Relaxed structures from a DFT study of these cases:
- Al on Ga's site with added F near the interface of amorphous Al2O3 on amorphous InGaZnO4
- Al on Ga's site near the interface of amorphous Al2O3 on amorphous InGaZnO4

They can include metastable forms and reference structures, such as a clean host or a free molecule. Learned potentials proposed many of the starting structures, and made any amorphous part.

A periodic cell (Al53FGa19In20O158Zn20, charge -1), relaxed in HSE06:
271
Lattice="11 0 0 0 11 0 0 0 25.6374" pbc="T T T"
O 7.511 9.443 0.074
Ga 8.259 3.829 0.217
O 0.232 9.903 0.183
In 2.519 3.894 0.491
O 5.622 7.153 0.578
Zn 6.978 0.236 0.682
Zn 3.53 0.47 0.664
In 9.331 9.002 0.918
O 8.937 5.392 1.003
O 5.714 3.238 1.116
Ga 5.599 5.274 1.056
In 3.513 7.495 1.065
O 1.327 7.706 1.104
In 10.932 6.111 1.172
O 3.747 5.377 1.254
O 8.968 2.738 1.506
Zn 10.861 2.904 1.643
O 3.251 9.75 1.567
O 0.286 0.973 1.699
O 3.11 2.155 1.694
Zn 1.368 9.64 1.826
O 5.674 0.299 2.242
O 0.902 4.435 2.169
O 8.619 10.525 2.173
Ga 5.377 2.117 2.481
O 9.589 7.545 2.48
O 6.298 5.567 2.827
Ga 10.154 0.237 2.928
Zn 8.351 5.867 2.878
O 4.235 7.651 3.072
Zn 8.476 2.979 3.357
O 0.262 9.755 3.439
Ga 2.645 2.003 3.49
In 4.113 9.836 3.482
O 6.769 2.159 3.731
O 0.974 6.677 3.663
O 4.357 2.719 3.945
Ga 10.687 7.985 3.909
In 7.258 10.973 3.903
O 9.236 1.304 4.043
Zn 4.953 4.691 4.003
Ga 1.247 4.839 4.006
O 2.762 0.311 4.093
O 9.196 4.583 4.104
Zn 2.802 7.078 4.26
In 5.963 7.368 4.308
O 1.383 2.977 4.356
O 5.921 9.447 4.354
O 3.141 5.156 4.594
O 7.828 6.866 4.999
O 2.874 8.803 5.082
Zn 1.432 10.212 5.127
O 8.539 9.99 5.343
Ga 5.69 2.433 5.437
F 0.154 0.865 5.602
O 6.13 4.243 5.555
O 10.639 8.185 5.702
Zn 0.16 2.966 5.936
In 8.309 4.898 5.94
O 0.872 4.976 5.95
O 6.77 1.019 5.98
In 9.106 0.824 6.092
O 5.02 6.914 6.16
In 2.815 4.129 6.469
In 8.633 8.223 6.457
O 4.135 2.332 6.622
O 9.336 2.89 6.627
Zn 0.31 6.653 6.746
In 3.805 8.408 6.904
O 1.598 10.475 7.026
Zn 2.772 0.968 7.176
O 9.415 6.356 7.312
O 4.425 10.402 7.338
O 1.495 2.702 7.399
Zn 5.674 5.482 7.391
O 1.743 7.724 7.744
In 6.474 10.855 7.683
O 7.423 4.543 7.831
O 7.271 8.903 7.919
O 8.558 0.55 8.104
O 4.074 4.521 8.065
Al 1.057 9.336 8.168
In 8.138 2.664 8.478
Ga 4.496 2.737 8.589
O 6.165 1.91 8.688
O 10.41 9.17 8.81
Zn 8.612 5.617 8.971
O 4.269 8.337 9.009
In 0.429 3.131 9.12
O 3.436 1.185 9.168
Ga 3.998 10.238 9.202
O 6.017 6.18 9.339
O 9.529 3.832 9.578
Zn 2.404 7.575 9.643
O 2.124 9.755 9.562
In 6.367 8.2 9.662
O 0.1 1.211 9.798
O 5.778 10.388 9.883
In 9.525 10.931 9.881
O 1.905 4.012 10.16
Ga 10.127 7.962 10.248
Zn 1.818 0.527 10.254
O 8.482 7.08 10.273
O 4.662 3.463 10.434
Ga 4.842 5.319 10.427
O 0.621 6.97 10.522
Zn 6.26 1.25 10.578
O 8.209 1.477 10.578
O 3.355 6.437 10.854
Ga 3.053 3.057 11.316
O 9.811 9.438 11.38
In 9.255 2.804 11.748
In 1.381 5.412 11.72
O 2.31 1.473 11.828
Zn 7.678 6.278 11.984
O 5.998 8.495 12
O 3.494 9.359 11.969
O 5.571 5.949 12.101
Ga 4.339 7.54 12.067
O 0 3.753 12.177
O 5.354 1.242 12.262
O 8.202 4.497 12.424
Zn 5.111 10.348 12.412
O 2.952 4.276 12.653
O 10.231 1.176 12.908
Ga 1.058 1.311 13.156
Ga 9.863 8.955 13.157
O 8.389 7.745 13.268
Ga 2.351 9.11 13.397
Zn 4.473 4.955 13.5
O 0.61 8.27 13.502
O 3.332 7.321 13.57
Ga 6.012 2.044 13.735
O 0.661 5.596 13.742
O 7.861 2.189 13.841
Ga 6.775 8.434 13.802
Al 0.045 3.99 13.932
O 1.594 10.761 13.973
O 5.955 3.842 14.072
Al 7.825 4.063 14.091
O 6.329 10.186 14.104
O 1.073 2.648 14.391
Al 0.695 6.98 14.738
O 9.542 9.927 14.66
In 9.356 1.045 14.849
O 9.532 3.869 14.872
O 7.527 5.58 15.068
O 5.796 7.606 15.243
O 3.156 9.219 15.161
O 5.365 1.445 15.402
O 4.195 5.698 15.417
Al 3.708 7.501 15.374
O 10.254 7.23 15.696
Al 2.001 10.434 15.715
Al 6.231 10.924 15.698
O 2.038 6.764 15.811
O 3.12 3.407 15.897
Al 5.896 5.674 15.864
Al 8.679 6.488 16.104
Al 9.871 8.97 16.137
Al 1.442 2.546 16.151
Al 2.539 5.054 16.163
O 7.865 0.291 16.259
O 2.276 1.013 16.336
Al 4.64 2.748 16.448
O 0.747 4.272 16.426
O 8.22 8.241 16.392
O 0.516 9.66 16.408
O 10.574 1.879 16.461
Al 9.886 3.578 16.698
O 5.793 4.083 16.81
O 5.563 9.751 16.811
Al 6.539 8.213 16.948
O 8.113 2.781 17.241
O 8.947 5.121 17.228
O 4.011 7.674 17.325
O 6.69 6.389 17.381
Al 7.325 4.28 17.649
O 2.755 10.164 17.706
Al 7.923 1.139 17.802
O 4.321 1.913 17.949
O 2.63 5.224 17.926
Al 4.225 9.322 17.863
O 1.563 2.541 18.13
Al 1.015 9.578 18.117
Al 2.655 1.049 18.177
Al 2.774 6.895 18.359
O 10.31 3.482 18.538
Al 1.14 4.326 18.503
O 10.191 9.078 18.536
O 1.396 7.944 18.584
O 6.505 0.523 18.661
Al 10.909 1.785 18.7
O 6.751 8.488 18.727
O 9.349 0.794 18.766
O 0.107 5.753 18.837
O 0.878 0.19 18.861
Al 9.473 5.036 19.216
Al 7.211 6.772 19.159
O 7.471 4.724 19.346
O 8.945 6.822 19.342
Al 10.701 7.421 19.264
Al 5.127 1.484 19.487
O 4.563 9.342 19.641
Al 9.488 10.279 19.656
Al 6.388 9.954 19.807
O 3.357 0.861 19.899
O 3.473 6.763 19.975
O 1.82 4.277 20.311
O 5.951 6.375 20.349
O 5.984 2.788 20.445
O 0.431 1.89 20.488
O 8.002 10.162 20.51
Al 0.964 0.182 20.745
Al 6.138 4.604 20.773
Al 4.856 7.755 20.762
O 2.049 9.744 20.832
O 5.579 0.336 20.888
O 9.782 4.686 20.935
Al 2.931 5.465 21.027
O 0.109 7.449 20.987
Al 3.744 10.436 20.962
O 10.441 10.34 21.087
Al 1.284 3.03 21.443
O 6.213 8.771 21.453
O 4.35 4.546 21.597
Al 6.58 1.654 21.818
Al 0.069 5.76 21.804
Al 1.651 8.163 21.759
O 3.607 8.293 21.992
O 1.839 6.287 22.148
Al 7.586 9.621 22.139
O 8.241 2.333 22.229
O 7.17 4.837 22.279
Al 8.856 4.193 22.368
O 2.659 2.443 22.459
O 0.989 0.426 22.553
O 0.455 3.994 22.635
O 3.845 10.945 22.748
Al 4.104 3.354 22.886
Al 10.595 10.221 22.877
O 6.971 0.097 23.004
O 9.048 9.064 22.977
O 5.574 2.398 23.101
O 9.764 5.924 23.051
Al 2.45 0.861 23.307
O 0.748 8.832 23.252
O 4.999 6.444 23.513
Al 4.093 7.894 23.616
Al 6.537 5.742 23.669
Al 9.245 7.437 23.72
Al 5.327 10.819 23.728
Al 8.658 1.717 23.853
O 7.542 7.141 24.133
O 9.962 0.537 24.16
O 9.292 3.543 24.158
O 5.294 9.11 24.208
Al 0.078 3.935 24.319
O 3.991 3.452 24.646
O 2.784 8.009 24.748
O 2.115 0.561 24.969
Al 5.66 2.619 24.993
Al 1.007 8.374 24.992
O 7.443 1.952 25.129
O 6.645 4.609 25.061
Al 6.487 8.182 25.128
O 5.144 0.802 25.193
O 0.961 5.136 25.214
O 10.242 7.636 25.17
O 0.552 2.582 25.339
Al 0.396 0.746 25.479

A periodic cell (Al53FGa19In20O158Zn20, charge +1), relaxed in HSE06:
271
Lattice="11 0 0 0 11 0 0 0 25.6374" pbc="T T T"
Ga 8.312 3.709 0.222
O 7.532 9.39 0.181
O 0.263 9.827 0.206
In 2.577 3.832 0.48
Zn 6.919 0.184 0.605
O 5.692 7.095 0.646
Zn 3.564 0.427 0.666
In 3.568 7.407 1.04
In 9.375 8.986 0.957
Ga 5.664 5.209 1.084
O 8.973 5.26 1.069
In 10.94 6.028 1.083
O 5.802 3.158 1.157
O 1.362 7.614 1.159
O 3.81 5.292 1.302
O 9.093 2.618 1.498
Zn 10.986 2.799 1.617
O 3.281 9.718 1.605
O 0.398 0.869 1.706
O 3.177 2.082 1.736
Zn 1.407 9.574 1.822
O 1.005 4.374 2.102
O 5.713 0.18 2.264
O 8.755 10.5 2.326
Ga 5.541 2.015 2.514
O 9.619 7.46 2.479
O 6.362 5.475 2.884
Zn 8.422 5.748 2.917
Ga 10.31 0.185 3.01
O 4.288 7.552 3.046
Zn 8.586 2.826 3.308
Ga 2.794 1.934 3.53
O 0.371 9.655 3.496
In 4.139 9.743 3.486
O 6.983 1.935 3.716
O 0.947 6.474 3.839
Ga 1.44 4.673 3.895
Ga 10.718 7.865 3.872
In 7.247 10.767 3.884
O 4.531 2.651 3.967
Zn 5.02 4.585 4.07
Zn 2.793 7.013 4.104
O 9.32 4.406 4.175
O 3.002 0.325 4.349
O 9.86 1.435 4.257
O 1.412 2.857 4.277
In 5.997 7.221 4.311
O 5.922 9.285 4.408
O 3.154 5.111 4.648
O 7.909 6.798 4.999
O 2.894 8.692 4.984
Zn 10.695 3.018 5.22
O 8.647 9.97 5.254
Zn 1.218 9.684 5.382
Ga 5.767 2.376 5.543
O 6.287 4.148 5.556
O 10.77 8.191 5.676
O 6.841 0.933 5.981
In 8.373 4.868 5.981
In 9.049 0.801 6.145
O 0.572 4.721 6.055
O 4.956 6.684 6.17
Zn 3.357 0.558 6.309
In 8.712 8.23 6.444
F 10.952 0.146 6.721
O 4.24 2.228 6.674
O 9.385 2.845 6.682
In 3.09 5.115 6.766
Zn 0.356 6.677 6.842
In 3.795 8.355 6.831
O 2.082 10.217 7.016
O 1.31 3.943 7.059
O 4.657 10.307 7.152
O 9.504 6.399 7.308
O 2.186 6.905 7.434
Zn 5.891 5.526 7.54
In 6.598 10.808 7.744
O 7.302 8.809 7.844
O 7.561 4.598 7.893
O 8.546 0.555 8.174
O 4.332 4.469 8.202
Al 0.861 10.447 8.29
In 8.145 2.67 8.539
Ga 4.491 2.585 8.568
O 6.218 1.897 8.701
O 10.454 9.356 8.758
In 0.429 3.052 8.912
O 4.233 8.38 8.899
Zn 8.806 5.632 9.021
Ga 4.002 10.274 8.967
O 0.331 0.974 9.196
O 3.549 1.077 9.29
O 6.044 6.223 9.412
Zn 2.342 7.671 9.466
O 2.073 9.757 9.485
O 9.611 3.787 9.563
In 6.36 8.231 9.64
O 5.837 10.337 9.777
In 9.568 0.035 9.962
O 1.868 3.949 9.981
Ga 10.186 8.087 10.129
O 8.557 7.142 10.228
Ga 4.782 5.253 10.343
O 0.616 6.973 10.302
O 4.636 3.387 10.444
Zn 6.235 1.209 10.571
O 8.235 1.525 10.601
O 3.326 6.476 10.721
Zn 2.415 0.015 10.864
Ga 2.978 3.05 11.213
O 9.869 9.49 11.356
In 1.317 5.421 11.572
O 2.118 1.566 11.79
In 9.202 2.86 11.826
Zn 7.672 6.327 11.917
Ga 4.34 7.391 12.026
O 5.863 8.497 12.018
O 3.341 9.652 11.968
O 10.979 3.785 12.138
O 5.513 5.879 12.059
O 5.372 1.208 12.263
O 8.16 4.561 12.409
O 2.896 4.328 12.507
Zn 5.075 10.335 12.524
O 10.185 1.182 12.859
Ga 9.831 8.976 13.125
Ga 0.987 1.354 13.196
O 8.33 7.797 13.191
Ga 2.307 9.157 13.418
Zn 4.417 4.856 13.472
O 3.314 7.452 13.502
O 0.58 8.31 13.461
O 0.652 5.657 13.633
Ga 6.019 2.041 13.729
O 7.87 2.235 13.81
Ga 6.73 8.43 13.815
Al 0.039 4.063 13.898
O 1.534 10.809 14.002
O 5.934 3.835 14.053
Al 7.793 4.12 14.084
O 6.315 10.188 14.127
O 1.06 2.722 14.37
O 9.509 9.943 14.628
Al 0.671 7.003 14.678
In 9.324 1.052 14.84
O 9.519 3.949 14.836
O 7.484 5.623 15.055
O 3.126 9.256 15.162
O 4.168 5.723 15.342
Al 3.685 7.533 15.348
O 5.76 7.63 15.251
O 5.362 1.459 15.396
O 10.226 7.245 15.633
O 2.017 6.783 15.742
Al 1.971 10.463 15.737
Al 6.216 10.937 15.722
O 3.109 3.433 15.873
Al 5.857 5.71 15.863
Al 1.42 2.574 16.135
Al 2.518 5.081 16.137
Al 8.666 6.498 16.087
Al 9.85 8.981 16.095
O 7.856 0.304 16.259
O 2.263 1.046 16.332
O 10.55 1.909 16.392
Al 4.626 2.768 16.438
O 0.732 4.3 16.412
O 8.206 8.251 16.381
O 0.48 9.677 16.41
Al 9.872 3.6 16.675
O 5.77 4.114 16.791
O 5.551 9.761 16.831
Al 6.533 8.227 16.966
O 8.096 2.802 17.218
O 8.935 5.141 17.214
O 3.982 7.685 17.307
O 6.668 6.404 17.386
Al 7.307 4.304 17.635
O 2.732 10.183 17.695
Al 7.927 1.163 17.8
O 4.317 1.934 17.943
O 2.618 5.245 17.898
Al 4.197 9.329 17.862
O 1.541 2.551 18.125
Al 0.988 9.582 18.12
Al 2.649 1.07 18.17
Al 2.769 6.903 18.366
O 10.298 3.486 18.523
Al 1.14 4.338 18.493
O 1.394 7.953 18.59
O 10.191 9.079 18.566
O 6.51 0.54 18.662
Al 10.909 1.802 18.744
O 6.753 8.493 18.742
O 9.352 0.812 18.77
O 0.871 0.191 18.878
O 0.109 5.754 18.853
Al 9.47 5.037 19.216
Al 7.213 6.774 19.167
O 7.466 4.73 19.339
Al 10.698 7.425 19.282
O 8.946 6.821 19.355
Al 5.134 1.503 19.479
O 4.56 9.348 19.642
Al 9.495 10.293 19.662
Al 6.393 9.967 19.803
O 3.363 0.877 19.893
O 3.486 6.755 19.97
O 1.857 4.261 20.298
O 5.967 6.381 20.378
O 0.445 1.88 20.512
O 5.993 2.793 20.455
O 8.006 10.167 20.515
Al 0.972 0.165 20.759
Al 6.159 4.608 20.785
Al 4.862 7.759 20.756
O 5.587 0.345 20.89
O 9.786 4.675 20.934
O 2.077 9.737 20.86
Al 3.761 10.46 20.945
Al 2.952 5.455 21.027
O 0.12 7.44 21.005
O 10.445 10.33 21.102
Al 1.33 3.016 21.434
O 6.205 8.783 21.473
O 4.371 4.548 21.629
Al 6.6 1.65 21.807
Al 0.08 5.739 21.798
Al 1.676 8.134 21.765
O 3.62 8.226 22.018
O 1.846 6.255 22.149
Al 7.609 9.598 22.133
O 8.267 2.304 22.231
O 7.194 4.811 22.3
Al 8.884 4.162 22.371
O 2.688 2.418 22.48
O 1.002 0.398 22.574
O 0.468 3.957 22.617
O 3.873 10.912 22.748
Al 4.137 3.332 22.894
Al 10.616 10.177 22.881
O 7.01 0.074 23.023
O 9.06 9.026 22.991
O 5.609 2.374 23.115
O 9.787 5.883 23.068
Al 2.475 0.823 23.309
O 0.768 8.791 23.274
O 5.035 6.408 23.628
Al 4.127 7.858 23.634
Al 6.576 5.698 23.705
Al 9.273 7.399 23.725
Al 5.355 10.776 23.711
Al 8.682 1.647 23.837
O 9.986 0.473 24.187
O 9.337 3.478 24.174
O 7.583 7.097 24.182
Al 0.125 3.854 24.297
O 5.329 9.077 24.252
O 4.041 3.406 24.668
O 2.813 7.967 24.779
O 2.161 0.476 24.971
Al 5.708 2.593 24.996
Al 1.034 8.317 25
O 7.488 1.907 25.143
O 6.687 4.543 25.092
O 5.189 0.757 25.198
O 1.009 5.067 25.182
O 10.266 7.58 25.198
Al 6.519 8.131 25.166
O 0.624 2.508 25.326
Al 0.442 0.67 25.469

A periodic cell (Al53FGa19In20O158Zn20, net moment 1 μB), relaxed in HSE06:
271
Lattice="11 0 0 0 11 0 0 0 25.6374" pbc="T T T"
Ga 8.327 3.72 0.246
O 7.563 9.415 0.184
O 0.292 9.845 0.175
In 2.582 3.855 0.507
Zn 6.943 0.216 0.568
O 5.707 7.109 0.632
Zn 3.593 0.49 0.695
In 9.418 9.014 0.95
O 8.973 5.3 1.011
In 3.575 7.434 1.042
Ga 5.667 5.225 1.095
In 10.963 6.042 1.127
O 1.38 7.645 1.123
O 5.83 3.187 1.161
O 3.817 5.326 1.276
O 9.118 2.638 1.52
Zn 0.021 2.786 1.626
O 3.325 9.755 1.604
O 0.428 0.858 1.7
O 3.125 2.13 1.712
Zn 1.445 9.602 1.799
O 0.975 4.376 2.137
O 5.817 0.246 2.23
O 8.855 10.503 2.345
O 9.634 7.479 2.446
Ga 5.777 2.068 2.558
O 6.351 5.485 2.891
Zn 8.416 5.75 2.868
O 4.295 7.568 3.038
Ga 10.396 0.194 3.064
Zn 8.834 2.844 3.414
Ga 2.882 1.963 3.518
O 0.433 9.638 3.493
In 4.144 9.722 3.51
O 7.195 1.928 3.73
O 1.006 6.53 3.71
Ga 10.737 7.854 3.847
In 7.313 10.758 3.828
O 4.647 2.633 3.941
Ga 1.322 4.673 3.97
O 9.329 4.545 4.102
Zn 5.001 4.623 4.152
Zn 2.857 6.949 4.151
O 3.063 0.33 4.317
O 10.049 1.439 4.345
O 1.494 2.831 4.294
In 6.068 7.246 4.258
O 5.975 9.305 4.336
O 3.148 5.07 4.69
O 7.965 6.834 4.993
O 2.936 8.649 5.036
O 8.682 9.991 5.264
Zn 1.249 9.604 5.362
Ga 5.74 2.37 5.578
O 6.291 4.129 5.59
Zn 0.117 2.777 5.718
O 10.773 8.175 5.655
O 0.676 4.866 5.86
In 8.447 4.862 5.947
O 6.79 0.911 5.97
In 8.996 0.84 6.115
O 5.115 6.727 6.083
Zn 3.303 0.516 6.296
In 8.716 8.23 6.441
O 9.314 2.881 6.613
O 4.201 2.184 6.654
In 2.699 4.784 6.794
Zn 0.356 6.66 6.807
In 3.861 8.191 6.843
F 10.89 0.476 6.987
O 1.935 10.292 6.968
O 4.585 10.238 7.147
O 1.34 3.161 7.269
O 9.518 6.403 7.333
Zn 5.805 5.396 7.397
O 2.189 6.799 7.465
In 6.533 10.804 7.726
O 7.306 8.834 7.838
O 7.554 4.598 7.863
O 4.205 4.432 8.115
O 8.486 0.572 8.168
Al 0.796 10.461 8.311
Ga 4.42 2.569 8.546
In 8.108 2.676 8.495
O 6.164 1.906 8.683
O 10.392 9.34 8.731
O 4.22 8.329 8.912
Zn 8.764 5.612 8.998
Ga 3.952 10.224 8.956
In 0.44 2.91 9.166
O 3.505 1.05 9.279
O 5.985 6.183 9.311
Zn 2.293 7.612 9.411
O 2.058 9.709 9.427
O 0.337 0.846 9.49
O 9.574 3.711 9.601
In 6.337 8.185 9.575
O 5.793 10.316 9.76
In 9.457 10.987 9.963
O 1.874 3.975 10.071
Ga 10.14 8.06 10.097
O 8.501 7.118 10.214
Ga 4.744 5.266 10.284
O 0.571 6.959 10.306
O 4.614 3.407 10.423
Zn 6.177 1.2 10.544
O 8.162 1.482 10.635
O 3.285 6.467 10.723
Zn 2.302 0.046 10.786
Ga 3.007 3.072 11.285
O 9.812 9.446 11.342
In 1.31 5.432 11.589
O 2.154 1.57 11.825
In 9.158 2.845 11.806
Zn 7.633 6.318 11.91
O 3.272 9.686 11.938
O 5.505 5.9 12.011
Ga 4.309 7.403 11.996
O 5.814 8.521 12.021
O 10.958 3.755 12.123
O 5.328 1.232 12.255
O 8.155 4.563 12.419
Zn 5.013 10.356 12.491
O 2.892 4.347 12.575
O 10.172 1.188 12.868
Ga 9.797 8.954 13.109
Ga 0.976 1.359 13.192
O 8.288 7.791 13.192
Ga 2.28 9.174 13.402
Zn 4.445 4.895 13.46
O 3.303 7.466 13.488
O 0.558 8.308 13.453
O 0.599 5.652 13.619
Ga 6.001 2.044 13.718
O 7.85 2.232 13.814
Ga 6.686 8.451 13.789
Al 0.009 4.046 13.876
O 5.928 3.84 14.049
O 1.497 10.812 14.014
Al 7.785 4.117 14.088
O 6.281 10.211 14.113
O 1.046 2.728 14.372
O 9.492 9.938 14.607
Al 0.654 6.997 14.662
In 9.317 1.053 14.834
O 9.506 3.941 14.84
O 7.474 5.622 15.06
O 5.751 7.644 15.249
O 3.102 9.259 15.154
O 4.165 5.734 15.342
Al 3.672 7.541 15.335
O 5.354 1.472 15.397
O 10.214 7.244 15.621
O 2.005 6.776 15.717
Al 1.951 10.466 15.739
Al 6.205 10.947 15.713
O 3.102 3.436 15.878
Al 5.85 5.722 15.869
Al 1.411 2.578 16.136
Al 2.514 5.084 16.131
Al 8.655 6.501 16.087
Al 9.841 8.982 16.068
O 7.849 0.304 16.253
O 2.253 1.049 16.334
O 10.543 1.91 16.393
Al 4.62 2.776 16.441
O 0.726 4.303 16.424
O 8.207 8.257 16.389
O 0.458 9.683 16.419
Al 9.867 3.601 16.676
O 5.764 4.123 16.797
O 5.542 9.771 16.825
Al 6.53 8.241 16.96
O 8.089 2.801 17.216
O 8.928 5.143 17.212
O 3.971 7.694 17.299
O 6.665 6.418 17.384
Al 7.305 4.303 17.636
O 2.72 10.185 17.693
Al 7.926 1.161 17.797
O 4.312 1.938 17.945
O 2.615 5.255 17.892
Al 4.19 9.337 17.858
O 1.537 2.557 18.128
Al 0.976 9.587 18.13
Al 2.642 1.074 18.173
Al 2.768 6.91 18.367
O 10.289 3.489 18.525
Al 1.136 4.347 18.486
O 1.39 7.953 18.581
O 10.197 9.087 18.601
O 6.508 0.543 18.657
O 6.755 8.504 18.736
O 9.35 0.819 18.772
Al 10.908 1.81 18.752
O 0.102 5.76 18.846
O 0.87 0.203 18.881
Al 9.467 5.04 19.222
Al 7.213 6.785 19.163
O 7.469 4.734 19.337
Al 10.697 7.429 19.287
O 8.944 6.825 19.357
Al 5.133 1.506 19.481
O 4.56 9.352 19.635
Al 9.496 10.307 19.677
Al 6.393 9.972 19.805
O 3.359 0.877 19.893
O 3.486 6.764 19.968
O 1.855 4.275 20.295
O 5.999 2.796 20.45
O 5.965 6.384 20.364
O 0.449 1.894 20.518
O 8.005 10.18 20.518
Al 0.979 0.178 20.765
Al 6.16 4.612 20.786
Al 4.866 7.764 20.755
O 2.073 9.74 20.847
O 5.585 0.349 20.884
O 9.796 4.678 20.936
Al 3.76 10.457 20.949
Al 2.956 5.463 21.027
O 0.127 7.441 21.003
O 10.446 10.357 21.114
Al 1.337 3.032 21.44
O 6.214 8.785 21.458
O 4.374 4.552 21.617
Al 6.606 1.655 21.813
Al 0.089 5.747 21.806
Al 1.681 8.145 21.765
O 3.631 8.254 22.01
O 1.859 6.271 22.149
Al 7.609 9.607 22.138
O 8.273 2.317 22.229
O 7.198 4.829 22.293
Al 8.887 4.182 22.377
O 2.699 2.433 22.476
O 1.021 0.408 22.576
O 0.49 3.983 22.625
O 3.878 10.922 22.745
Al 4.144 3.351 22.902
Al 10.623 10.193 22.891
O 6.999 0.082 23.011
O 9.065 9.037 22.989
O 5.618 2.398 23.109
O 9.787 5.898 23.06
Al 2.49 0.842 23.316
O 0.777 8.802 23.262
O 5.041 6.418 23.582
Al 4.147 7.876 23.626
Al 6.58 5.713 23.706
Al 9.28 7.411 23.732
Al 5.354 10.793 23.716
Al 8.715 1.687 23.839
O 9.996 0.488 24.177
O 9.35 3.496 24.164
O 7.586 7.115 24.176
O 5.354 9.09 24.245
Al 0.136 3.873 24.309
O 4.049 3.429 24.671
O 2.834 7.988 24.762
O 2.191 0.499 24.976
Al 5.722 2.629 24.996
Al 1.05 8.322 24.99
O 7.509 1.93 25.136
O 6.687 4.547 25.076
O 5.199 0.789 25.185
O 1.017 5.078 25.203
O 10.283 7.596 25.187
Al 6.546 8.157 25.176
O 0.621 2.511 25.313
Al 0.469 0.682 25.471
